Relaxed structures from a DFT study of these cases:
- Pt in place of one Ir atom 0.6 Å below the Si-terminated IrSi(011) surface; axes b < a < c
- Pt in place of one Ir atom 0.8 Å below the Si-terminated IrSi(011) surface; axes b < a < c
- Pt in place of one Ir atom 3.5 Å below the Si-terminated IrSi(011) surface; axes b < a < c

They can include metastable forms, forms that only their symmetry keeps from distorting, and reference structures, such as a clean host or a free molecule. Many lattices were held, and may come from another functional. Learned potentials proposed many of the starting structures, and made any amorphous part.

A slab (31 Ir, 1 Pt and 32 Si atoms), relaxed in rev-vdW-DF2 with the first 20 atoms held:
64
Lattice="9.0045 0 0 -2.1388 8.7468 0 0 0 24.1" pbc="T T F"
Si 1.628 0.965 5.5
Si 7.384 2.563 5.5
Si 5.061 5.339 5.5
Si 1.812 6.936 5.5
Ir 3.87 0.513 6.288
Ir 8.356 0.492 6.288
Ir 2.784 4.865 6.288
Ir 7.303 4.887 6.288
Ir 0.675 2.987 6.55
Ir 5.194 3.008 6.55
Ir -0.377 7.381 6.55
Ir 4.108 7.36 6.55
Si 6.166 0.937 7.338
Si 2.918 2.535 7.338
Si 0.594 5.311 7.338
Si 6.351 6.908 7.338
Si 2.835 0.018 8.418
Si 8.591 1.615 8.418
Si 6.268 4.391 8.418
Si 3.02 5.989 8.418
Ir -0.484 3.93 9.231
Ir 4.001 3.912 9.231
Ir -1.57 8.286 9.234
Ir 2.95 8.305 9.229
Ir 1.889 2.029 9.458
Ir 6.411 2.06 9.464
Ir 0.841 6.431 9.455
Ir 5.322 6.403 9.456
Si 4.14 1.582 10.256
Si 1.806 4.348 10.253
Si -1.428 5.956 10.254
Si 5.242 8.723 10.258
Si 7.481 3.434 11.35
Si 4.239 5.029 11.349
Si 1.919 7.804 11.348
Si 0.808 0.658 11.352
Ir -0.355 7.339 12.148
Ir 0.706 2.975 12.157
Ir 5.205 2.974 12.176
Ir 4.152 7.343 12.151
Ir 3.113 1.08 12.358
Ir 7.615 1.092 12.359
Ir 2.04 5.462 12.355
Ir 6.541 5.464 12.351
Si 5.351 0.635 13.189
Si 2.994 3.387 13.165
Si -0.228 5.016 13.199
Si 6.454 7.777 13.187
Si -0.24 2.374 14.329
Si 5.614 4.051 14.318
Si 3.189 6.751 14.31
Si 0.006 8.423 14.321
Ir 2.103 2.025 15.041
Ir 5.512 6.365 15.036
Ir 6.492 1.887 15.058
Ir 0.933 6.245 15.06
Ir 4.375 0.032 15.262
Ir 8.938 0.119 15.267
Ir 7.808 4.424 15.285
Pt 3.379 4.51 15.307
Si 4.331 2.355 15.885
Si 1.036 3.972 15.892
Si -1.248 6.782 15.861
Si 4.495 8.348 15.859

A slab (31 Ir, 1 Pt and 32 Si atoms), relaxed in rev-vdW-DF2 with the first 20 atoms held:
64
Lattice="9.0045 0 0 -2.1388 8.7468 0 0 0 24.1" pbc="T T F"
Si 1.628 0.965 5.5
Si 7.384 2.563 5.5
Si 5.061 5.339 5.5
Si 1.812 6.936 5.5
Ir 3.87 0.513 6.288
Ir 8.356 0.492 6.288
Ir 2.784 4.865 6.288
Ir 7.303 4.887 6.288
Ir 0.675 2.987 6.55
Ir 5.194 3.008 6.55
Ir -0.377 7.381 6.55
Ir 4.108 7.36 6.55
Si 6.166 0.937 7.338
Si 2.918 2.535 7.338
Si 0.594 5.311 7.338
Si 6.351 6.908 7.338
Si 2.835 0.018 8.418
Si 8.591 1.615 8.418
Si 6.268 4.391 8.418
Si 3.02 5.989 8.418
Ir -0.483 3.93 9.233
Ir 4.001 3.914 9.247
Ir -1.569 8.281 9.231
Ir 2.953 8.304 9.238
Ir 1.889 2.031 9.458
Ir 6.41 2.062 9.454
Ir 0.839 6.43 9.457
Ir 5.321 6.404 9.455
Si 4.142 1.587 10.242
Si 1.804 4.354 10.249
Si -1.434 5.958 10.234
Si 5.24 8.725 10.244
Si 0.774 0.687 11.339
Si 7.448 3.453 11.341
Si 1.876 7.825 11.345
Si 4.21 5.054 11.356
Ir 0.682 3.006 12.11
Ir 5.185 2.993 12.145
Ir -0.396 7.369 12.114
Ir 4.107 7.375 12.12
Ir 3.069 1.118 12.326
Ir 7.59 1.114 12.337
Ir 6.498 5.496 12.326
Ir 1.997 5.5 12.354
Si 5.318 0.664 13.164
Si 2.978 3.424 13.184
Si -0.274 5.032 13.153
Si 6.417 7.795 13.178
Si -0.219 2.397 14.296
Si 5.591 4.076 14.314
Si 3.216 6.765 14.318
Si 0.017 8.416 14.288
Ir 6.512 1.922 15.008
Ir 2.088 1.98 15.046
Ir 5.514 6.373 15.054
Pt 0.963 6.309 15.168
Ir 4.389 0.076 15.256
Ir 8.939 0.128 15.251
Ir 3.345 4.503 15.257
Ir 7.851 4.465 15.276
Si 4.333 2.429 15.834
Si 4.501 8.39 15.835
Si 1.069 3.94 15.882
Si -1.284 6.798 15.887

A slab (31 Ir, 1 Pt and 32 Si atoms), relaxed in rev-vdW-DF2 with the first 20 atoms held:
64
Lattice="9.0045 0 0 -2.1388 8.7468 0 0 0 24.1" pbc="T T F"
Si 1.628 0.965 5.5
Si 7.384 2.563 5.5
Si 5.061 5.339 5.5
Si 1.812 6.936 5.5
Ir 3.87 0.513 6.288
Ir 8.356 0.492 6.288
Ir 2.784 4.865 6.288
Ir 7.303 4.887 6.288
Ir 0.675 2.987 6.55
Ir 5.194 3.008 6.55
Ir -0.377 7.381 6.55
Ir 4.108 7.36 6.55
Si 6.166 0.937 7.338
Si 2.918 2.535 7.338
Si 0.594 5.311 7.338
Si 6.351 6.908 7.338
Si 2.835 0.018 8.418
Si 8.591 1.615 8.418
Si 6.268 4.391 8.418
Si 3.02 5.989 8.418
Ir -0.494 3.93 9.22
Ir 4.004 3.919 9.23
Ir -1.571 8.285 9.214
Ir 2.929 8.311 9.224
Ir 1.878 2.041 9.439
Ir 6.416 2.048 9.46
Ir 0.837 6.426 9.455
Ir 5.313 6.411 9.458
Si 4.139 1.598 10.247
Si 1.807 4.345 10.282
Si -1.43 5.952 10.275
Si 5.242 8.716 10.277
Si 0.851 0.598 11.344
Si 2.011 7.701 11.349
Si 7.564 3.385 11.364
Si 4.303 4.983 11.368
Ir 0.802 2.902 12.205
Ir 5.274 2.916 12.188
Ir -0.272 7.318 12.197
Ir 4.225 7.285 12.239
Pt 3.21 1.028 12.397
Ir 7.681 1.043 12.386
Ir 2.101 5.411 12.402
Ir 6.634 5.408 12.392
Si 3.089 3.376 13.238
Si -0.161 4.949 13.237
Si 6.535 7.736 13.218
Si 5.453 0.587 13.268
Si -0.169 2.304 14.37
Si 5.649 3.971 14.365
Si 3.248 6.674 14.389
Si 0.065 8.333 14.398
Ir 5.578 6.299 15.044
Ir 6.575 1.816 15.106
Ir 2.152 1.921 15.056
Ir 0.994 6.186 15.1
Ir -0.005 0.046 15.316
Ir 3.434 4.42 15.331
Ir 7.874 4.35 15.322
Ir 2.296 8.727 15.33
Si 4.391 2.331 15.901
Si 1.133 3.907 15.895
Si -1.195 6.697 15.907
Si 4.566 8.282 15.896
